Relaxed surfaces of GeSGa2 (I-42d)

Miller indices refer to the conventional cell with roughly a = 5.6 Å, c = 11.2 Å. A slab's termination, or an adsorbate's site, needn't be the most stable one. Unless it was free, the lattice is the bulk crystal's, which may come from another functional.

A (110) slab (12 Ga, 6 Ge and 6 S atoms), relaxed in r2SCAN:
24
Lattice="6.9028 0 0 -2.3877 6.4768 0 0 0 23.8572" pbc="T T F"
Ge -1.073 3.046 6.469
S 3.404 0.064 7.076
Ga 3.687 2.404 7.441
Ga -0.955 5.316 7.422
Ga -0.109 2.536 8.719
S 6.855 0.041 8.889
Ge 2.158 3.318 9.043
Ga 2.162 5.722 9.011
S 5.607 3.29 10.84
Ga -1.261 5.717 10.94
Ge 3.408 0.066 10.978
Ga 3.28 2.478 11.015
Ga -0.172 2.478 12.843
Ge 6.859 0.066 12.879
Ga 2.19 5.717 12.917
S 2.156 3.29 13.017
Ge 5.609 3.318 14.815
Ga -1.29 5.722 14.846
S 3.403 0.041 14.969
Ga 3.342 2.536 15.138
Ga 0.236 2.404 16.416
Ga 2.496 5.316 16.436
S 6.856 0.064 16.782
Ge 2.378 3.046 17.388

A (102) slab (24 Ga, 12 Ge and 12 S atoms), relaxed in r2SCAN:
48
Lattice="5.5828 0 0 0 15.9039 0 0 0 23.9274" pbc="T T F"
Ge 2.956 9.915 6.431
Ge 2.998 5.923 6.524
S 2.783 14.001 7.012
S 2.758 1.966 7.075
Ga 1.748 7.965 7.287
Ga 1.692 11.805 7.319
Ga 1.742 4.104 7.521
Ga 1.655 15.892 7.603
Ga 4.101 9.885 8.631
Ga 3.963 5.973 8.827
Ge 5.474 11.875 8.884
Ga 4.159 13.89 8.938
S 5.514 7.921 8.966
Ge 5.407 0.029 9.1
Ga 4.089 2.037 9.094
S 5.5 3.973 9.06
S 2.706 9.941 10.848
Ge 2.728 6 10.923
Ga 1.279 11.888 10.882
S 2.701 13.931 10.937
Ga 1.331 0.073 11.024
Ga 1.293 7.943 11.006
Ge 2.706 2.056 11.068
Ga 1.328 4.04 11.127
Ga 4.119 9.961 12.8
Ga 4.084 6.058 12.922
Ge 5.497 11.945 12.859
Ga 4.123 13.927 12.903
S 5.493 0.069 12.99
Ga 4.07 2.112 13.045
Ge 5.52 8.001 13.004
S 5.498 4.059 13.079
Ga 1.298 11.964 14.833
Ge 2.616 13.971 14.827
S 2.708 10.028 14.867
Ga 1.368 0.11 14.99
Ge 2.682 2.125 15.043
S 2.722 6.079 14.961
Ga 1.172 8.028 15.1
Ga 1.309 4.116 15.296
Ga 4.446 14.013 16.325
Ga 4.533 9.897 16.406
Ga 4.483 2.196 16.608
Ga 4.54 6.035 16.64
S 5.575 0 16.916
S 5.549 12.034 16.852
Ge 0.207 8.078 17.404
Ge 0.164 4.085 17.496

A (211) slab (20 Ga, 10 Ge and 10 S atoms), relaxed in r2SCAN with the first 14 atoms held:
40
Lattice="6.9028 0 0 0.1301 10.4865 0 0 0 25.7963" pbc="T T F"
Ga 4.729 9.778 10.917
Ge 5.839 5.257 11.237
Ga 3.563 5.998 11.512
Ge 4.645 1.514 11.846
Ga 2.369 2.237 12.166
S 3.581 8.257 12.456
Ga 1.278 9.017 12.79
S 2.388 4.514 13.065
Ga 0.084 5.292 13.355
Ge 1.194 0.771 13.675
Ga 5.82 1.512 13.95
Ge 0.13 7.514 14.284
Ga 4.757 8.237 14.604
S 5.839 3.771 14.894
Ge 6.86 9.734 6.76
S 6.063 7.495 7.551
Ga 4.887 0.554 7.731
S 4.687 2.869 8.124
Ga 3.895 7.573 8.273
Ge 3.362 9.782 8.876
Ga 2.711 3.646 9.004
Ga 1.032 10.332 8.956
Ge 2.385 6.014 9.329
Ga 6.956 6.773 9.648
S 1.117 2.186 9.889
Ga 5.771 3.023 10.325
S 6.997 8.959 10.684
Ga 3.602 4.558 15.334
S 4.643 0.033 15.463
Ga 2.32 0.752 15.821
Ge 3.609 6.826 16.215
Ga 1.333 7.535 16.395
Ge 2.277 3.042 16.716
Ga 6.861 3.729 17.277
S 1.46 9.713 17.307
Ga 5.363 7.693 17.673
Ga 6.057 10.253 17.692
S 0.151 6.119 17.964
Ga 4.003 2.611 18.292
Ge 6.132 1.965 19.058

A (103) slab (32 Ga, 16 Ge and 16 S atoms), relaxed in r2SCAN:
64
Lattice="5.5828 0 0 0 20.2181 0 0 0 26.449" pbc="T T F"
Ge 0.301 10.954 6.87
Ge 3.835 1.674 7.226
Ga 5.164 8.785 7.72
Ga 1.909 3.038 8.143
S 2.667 5.26 8.128
Ga 4.54 12.624 8.094
S 0.019 14.839 8.152
Ga 1.168 6.986 8.746
S 5.515 18.639 8.88
Ga 1.552 10.621 8.986
Ga 3.865 0.16 9.063
S 2.927 8.678 9.112
Ga 4.436 16.591 9.051
Ge 5.318 2.658 9.211
Ge 2.77 12.54 9.712
Ga 4.051 4.651 9.982
Ga 1.369 14.459 10.065
Ge 2.599 16.452 10.545
Ge 5.454 6.447 10.703
Ga 1.234 18.41 10.874
S 2.602 0.129 11.11
Ga 4.073 8.334 11.197
Ga 1.001 2.051 11.312
S 5.51 10.265 11.347
Ga 4.077 12.115 11.708
S 2.569 4.011 11.876
S 5.493 14.119 12.052
Ga 4.102 16.107 12.445
Ga 1.245 5.97 12.583
Ge 5.457 18.055 12.817
Ge 2.605 7.909 13.068
Ga 4.037 19.989 13.16
Ga 1.246 9.879 13.289
Ge 5.397 1.74 13.381
Ge 2.665 11.812 13.632
Ga 4.037 3.679 13.866
Ga 1.311 13.76 14.004
S 2.702 15.748 14.397
S 5.361 5.638 14.573
Ga 1.285 17.752 14.741
Ga 3.792 7.598 15.137
S 2.719 19.602 15.102
Ga 1.281 1.315 15.252
S 5.394 9.52 15.339
Ga 4.025 11.457 15.575
Ge 2.662 3.202 15.746
Ge 5.39 13.415 15.904
Ga 4.16 15.408 16.384
Ga 1.26 4.999 16.467
Ge 5.561 17.327 16.737
Ge 2.527 6.991 17.238
S 0.136 0.971 17.337
Ga 1.073 9.489 17.386
Ga 1.645 13.277 17.398
Ga 4.343 19.246 17.463
S 2.723 11.228 17.569
Ga 3.959 2.663 17.703
S 5.458 4.389 18.321
Ga 4.7 6.612 18.306
S 2.811 15.029 18.297
Ga 1.748 17.243 18.355
Ga 2.373 0.864 18.729
Ge 1.043 7.975 19.223
Ge 3.093 18.913 19.579
